Relaxed structures from a DFT study of a vacancy of C next to a vacancy of C in SiC (P63mc)

They can include metastable forms and reference structures, such as a clean host or a free molecule. Learned potentials proposed many of the starting structures, and made any amorphous part.

A periodic cell (C198Si200), relaxed in r2SCAN:
398
Lattice="15.3893 0 0 -7.6947 13.3275 0 0 0 20.1545" pbc="T T T"
Si 4.597 2.644 0.001
Si 1.529 2.665 0.003
Si 13.838 2.67 0
Si -0.006 5.331 0.001
Si 12.304 5.324 -0.001
Si -1.552 7.992 0.003
Si 10.758 7.983 0.001
Si -3.135 10.643 0.031
Si 9.077 10.63 0.024
Si -0.021 10.654 0.007
Si 3.075 10.66 0.001
Si 6.152 10.69 -0.001
Si -4.659 13.299 0.02
Si -1.565 13.308 0.011
Si 1.526 13.315 0.001
C 12.303 0.012 1.884
C -0.032 0.086 1.885
C 7.685 2.64 1.887
C -1.553 2.693 1.889
C 1.538 2.683 1.893
C 4.606 2.65 1.891
C 10.763 2.66 1.886
C 0.002 5.339 1.89
C 3.089 5.34 1.886
C 6.164 5.303 1.873
C 9.22 5.3 1.876
C 12.308 5.323 1.888
C -1.548 7.994 1.893
C 1.557 8 1.886
C 4.675 8.008 1.869
C 10.758 7.955 1.886
C -3.156 10.635 1.919
C -0.011 10.653 1.895
C 3.119 10.656 1.888
C 6.263 10.71 1.855
C -4.66 13.298 1.908
C -1.566 13.305 1.9
C 1.531 13.313 1.89
Si 8.338 10.313 2.306
Si -0.015 1.819 2.521
Si 3.058 1.766 2.531
Si 6.142 1.756 2.524
Si 9.23 1.761 2.519
Si 12.311 1.783 2.518
Si 4.609 4.43 2.521
Si 7.693 4.406 2.517
Si 10.78 4.43 2.522
Si -1.54 4.452 2.522
Si 1.544 4.455 2.521
Si 9.263 7.046 2.518
Si -3.08 7.088 2.526
Si 0.006 7.113 2.523
Si 3.103 7.115 2.519
Si 6.164 7.058 2.495
Si -1.571 9.769 2.532
Si 1.56 9.777 2.52
Si 4.731 9.8 2.505
Si -3.119 12.415 2.54
Si -0.012 12.43 2.523
Si 3.087 12.437 2.515
Si 6.171 12.465 2.504
Si -4.723 9.71 2.63
Si -6.246 12.481 2.594
C 7.788 9.829 4.35
C 0.003 1.802 4.42
C 3.087 1.794 4.424
C 6.158 1.775 4.418
C 9.238 1.775 4.414
C 12.317 1.786 4.414
C 7.703 4.436 4.407
C 10.777 4.444 4.413
C -1.533 4.453 4.418
C 1.551 4.458 4.416
C 4.632 4.455 4.412
C -3.069 7.106 4.419
C 0.013 7.116 4.416
C 3.103 7.121 4.408
C 6.202 7.128 4.375
C 9.242 7.11 4.392
C -1.524 9.776 4.425
C 1.562 9.78 4.413
C 4.665 9.789 4.397
C -3.08 12.439 4.435
C 0.005 12.439 4.418
C 3.09 12.444 4.411
C 6.174 12.465 4.405
C -4.572 9.761 4.502
C -6.141 12.496 4.487
Si 12.327 0.006 5.033
Si -1.535 2.677 5.042
Si 1.545 2.679 5.043
Si 4.626 2.675 5.041
Si 7.699 2.659 5.039
Si 10.777 2.665 5.038
Si -3.072 5.333 5.044
Si 0.008 5.34 5.04
Si 3.091 5.343 5.037
Si 6.178 5.34 5.026
Si 9.237 5.328 5.033
Si -1.529 8.001 5.042
Si 1.556 8.005 5.035
Si 4.646 8.02 5.015
Si 7.735 8.066 4.981
Si 0.017 10.663 5.039
Si 3.111 10.667 5.025
Si 6.226 10.678 4.988
Si -1.537 13.325 5.044
Si 1.548 13.325 5.037
Si 0.006 0.028 5.061
Si 3.089 0.025 5.069
Si -4.595 7.998 5.062
Si -6.122 10.691 5.068
Si -3.054 10.662 5.069
C 0.003 0.017 6.946
C 6.165 0.004 6.934
C 9.242 0.002 6.926
C 12.321 0.007 6.924
C -1.535 2.674 6.932
C 1.547 2.676 6.933
C 4.627 2.675 6.93
C 7.701 2.669 6.926
C 10.777 2.669 6.927
C -3.073 5.334 6.931
C 0.007 5.337 6.929
C 3.089 5.34 6.925
C 6.168 5.345 6.914
C 9.24 5.337 6.92
C -4.611 7.989 6.943
C -1.531 7.999 6.931
C 1.552 8.001 6.924
C 4.639 8.004 6.907
C 7.712 8.016 6.894
C 0.013 10.665 6.929
C 3.097 10.666 6.917
C 6.183 10.673 6.903
C 3.095 0.015 6.953
C -6.134 10.68 6.956
C -3.059 10.671 6.953
Si 4.629 6.23 7.548
Si 7.705 6.24 7.54
Si 3.094 8.89 7.546
Si 6.176 8.901 7.537
Si 4.638 11.554 7.542
Si 1.547 0.898 7.568
Si 4.63 0.898 7.57
Si 7.703 0.89 7.559
Si 10.78 0.89 7.556
Si 13.854 0.897 7.565
Si 0.006 3.56 7.561
Si 3.086 3.562 7.559
Si 6.165 3.563 7.554
Si 9.238 3.558 7.555
Si 12.316 3.558 7.561
Si -1.533 6.223 7.561
Si 1.548 6.225 7.556
Si 10.778 6.219 7.565
Si -3.069 8.889 7.566
Si 0.011 8.889 7.558
Si 9.243 8.897 7.558
Si -4.599 11.563 7.577
Si -1.524 11.556 7.57
Si 1.554 11.551 7.554
Si 7.708 11.562 7.562
C 4.623 6.225 9.445
C 7.7 6.227 9.442
C 3.086 8.887 9.444
C 6.164 8.89 9.44
C 4.625 11.553 9.444
C 1.544 0.895 9.463
C 4.626 0.895 9.464
C 7.7 0.891 9.455
C 10.776 0.891 9.452
C 13.852 0.894 9.459
C 0.003 3.558 9.456
C 3.083 3.559 9.455
C 6.161 3.56 9.45
C 9.236 3.558 9.451
C 12.313 3.557 9.455
C -1.536 6.222 9.456
C 1.544 6.223 9.452
C 10.776 6.219 9.458
C -3.073 8.887 9.46
C 0.006 8.887 9.454
C 9.239 8.889 9.455
C -4.607 11.557 9.469
C -1.529 11.554 9.464
C 1.547 11.552 9.451
C 7.7 11.557 9.458
Si 0.003 0.005 10.08
Si 3.084 0.006 10.085
Si 6.162 0.003 10.084
Si 9.238 0.001 10.076
Si 12.315 0.001 10.074
Si -1.537 2.669 10.079
Si 1.543 2.67 10.08
Si 4.622 2.671 10.079
Si 7.698 2.668 10.075
Si 10.774 2.667 10.075
Si -3.075 5.332 10.079
Si 0.004 5.334 10.077
Si 3.084 5.336 10.074
Si 6.161 5.337 10.069
Si 9.235 5.334 10.073
Si -4.614 7.998 10.078
Si -1.534 7.999 10.079
Si 1.546 7.999 10.074
Si 4.625 8.001 10.067
Si 7.699 8.002 10.07
Si -6.151 10.667 10.078
Si -3.071 10.665 10.084
Si 0.007 10.664 10.079
Si 3.086 10.664 10.069
Si 6.162 10.666 10.071
C 0 0.002 11.968
C 3.078 0.001 11.973
C 6.155 0 11.973
C 9.232 -0.001 11.966
C 12.31 -0.001 11.964
C -1.54 2.668 11.966
C 1.54 2.668 11.968
C 4.617 2.667 11.969
C 7.693 2.665 11.966
C 10.771 2.665 11.965
C -3.078 5.331 11.967
C 0.001 5.333 11.967
C 3.079 5.333 11.965
C 6.156 5.331 11.961
C 9.231 5.331 11.964
C -4.617 7.996 11.967
C -1.538 7.998 11.969
C 1.54 7.998 11.965
C 4.618 7.997 11.959
C 7.693 7.996 11.962
C -6.156 10.662 11.968
C -3.077 10.662 11.973
C 0 10.661 11.969
C 3.078 10.662 11.961
C 6.155 10.662 11.962
Si -0.001 1.78 12.595
Si 3.077 1.777 12.601
Si 6.154 1.776 12.599
Si 9.232 1.775 12.595
Si 12.31 1.777 12.594
Si -1.539 4.444 12.597
Si 1.539 4.444 12.597
Si 4.616 4.442 12.595
Si 7.693 4.441 12.594
Si 10.771 4.442 12.594
Si -3.078 7.108 12.597
Si 0 7.109 12.597
Si 3.078 7.109 12.593
Si 6.154 7.107 12.59
Si 9.232 7.107 12.593
Si -4.618 9.773 12.598
Si -1.54 9.774 12.602
Si 1.538 9.774 12.596
Si 4.615 9.773 12.59
Si 7.693 9.773 12.592
Si -6.157 12.439 12.598
Si -3.08 12.438 12.603
Si -0.001 12.438 12.6
Si 3.076 12.438 12.594
Si 6.154 12.439 12.593
C -0.005 1.779 14.487
C 3.071 1.771 14.498
C 6.149 1.771 14.496
C 9.228 1.773 14.492
C 12.307 1.775 14.49
C -1.543 4.442 14.492
C 1.535 4.442 14.492
C 4.611 4.437 14.493
C 7.689 4.437 14.491
C 10.768 4.439 14.491
C -3.082 7.106 14.492
C -0.005 7.107 14.494
C 3.073 7.106 14.492
C 6.148 7.102 14.487
C 9.228 7.103 14.489
C -4.624 9.77 14.494
C -1.548 9.772 14.5
C 1.531 9.772 14.493
C 4.608 9.769 14.485
C 7.687 9.768 14.487
C -6.163 12.434 14.494
C -3.086 12.434 14.5
C -0.007 12.436 14.497
C 3.072 12.436 14.49
C 6.149 12.436 14.488
Si 15.382 0.003 15.107
Si 1.532 2.664 15.116
Si 4.609 2.658 15.118
Si 7.688 2.658 15.114
Si 10.767 2.661 15.113
Si 13.845 2.665 15.113
Si -0.005 5.33 15.115
Si 3.073 5.328 15.114
Si 6.149 5.324 15.11
Si 9.228 5.326 15.11
Si 12.307 5.329 15.114
Si -1.545 7.995 15.119
Si 1.533 7.995 15.115
Si 4.611 7.994 15.111
Si 7.686 7.991 15.103
Si 10.767 7.992 15.112
Si -3.09 10.659 15.126
Si -0.009 10.659 15.121
Si 3.07 10.659 15.113
Si 6.145 10.656 15.105
Si 9.225 10.656 15.114
Si -4.627 13.319 15.124
Si -1.548 13.321 15.122
Si 1.532 13.323 15.116
Si 4.611 13.325 15.112
C 15.377 0.008 16.987
C 1.529 2.663 17.005
C 4.604 2.652 17.008
C 7.684 2.654 17.004
C 10.764 2.659 17.002
C 13.841 2.666 17.002
C -0.008 5.329 17.005
C 3.07 5.326 17.004
C 6.146 5.319 17.003
C 9.225 5.321 17.004
C 12.303 5.327 17.004
C -1.55 7.993 17.009
C 1.531 7.993 17.006
C 4.611 7.992 17.006
C 7.68 7.982 16.994
C 10.763 7.988 17.002
C 9.21 10.648 17.004
C -3.102 10.655 17.02
C -0.016 10.657 17.012
C 3.065 10.657 17.002
C 6.138 10.653 16.991
C -4.635 13.312 17.017
C -1.555 13.316 17.013
C 1.528 13.32 17.006
C 4.607 13.324 17
Si 1.525 0.885 17.637
Si 4.597 0.872 17.646
Si 7.68 0.875 17.639
Si 10.762 0.881 17.634
Si 13.839 0.889 17.631
Si 3.068 3.548 17.636
Si 6.144 3.537 17.632
Si 9.223 3.541 17.631
Si 12.302 3.55 17.633
Si -0.009 3.552 17.636
Si -1.547 6.216 17.636
Si 1.531 6.216 17.634
Si 4.608 6.212 17.63
Si 7.684 6.206 17.618
Si 10.765 6.212 17.633
Si -3.092 8.879 17.642
Si -0.01 8.88 17.639
Si 3.07 8.883 17.633
Si 6.152 8.881 17.623
Si 9.218 8.866 17.62
Si 1.526 11.543 17.639
Si 4.604 11.548 17.63
Si 7.669 11.56 17.607
Si -4.653 11.532 17.662
Si -1.562 11.539 17.65
C 1.523 0.89 19.532
C 4.587 0.863 19.544
C 7.674 0.869 19.535
C 10.757 0.881 19.528
C 13.832 0.899 19.525
C 6.141 3.53 19.528
C 9.22 3.536 19.526
C -0.009 3.555 19.532
C 3.07 3.55 19.532
C 12.298 3.552 19.528
C -1.548 6.215 19.533
C 1.534 6.217 19.531
C 4.614 6.213 19.526
C 7.68 6.187 19.53
C 10.76 6.207 19.53
C 9.208 8.843 19.522
C -3.099 8.873 19.539
C -0.01 8.877 19.535
C 3.077 8.881 19.529
C 6.158 8.885 19.546
C -1.578 11.53 19.549
C 1.522 11.538 19.536
C 4.598 11.549 19.52
C 7.636 11.586 19.464
C -4.691 11.513 19.578
Si 6.138 5.301 20.139
Si 9.232 5.305 20.141
Si 4.616 7.993 20.141
Si 7.681 7.956 20.091
Si 12.301 -0.001 20.151
Si 15.369 0.015 20.152
Si 7.681 2.644 20.152
Si 10.764 2.655 20.151
Si 3.072 5.327 20.151
Si 1.536 7.995 20.152
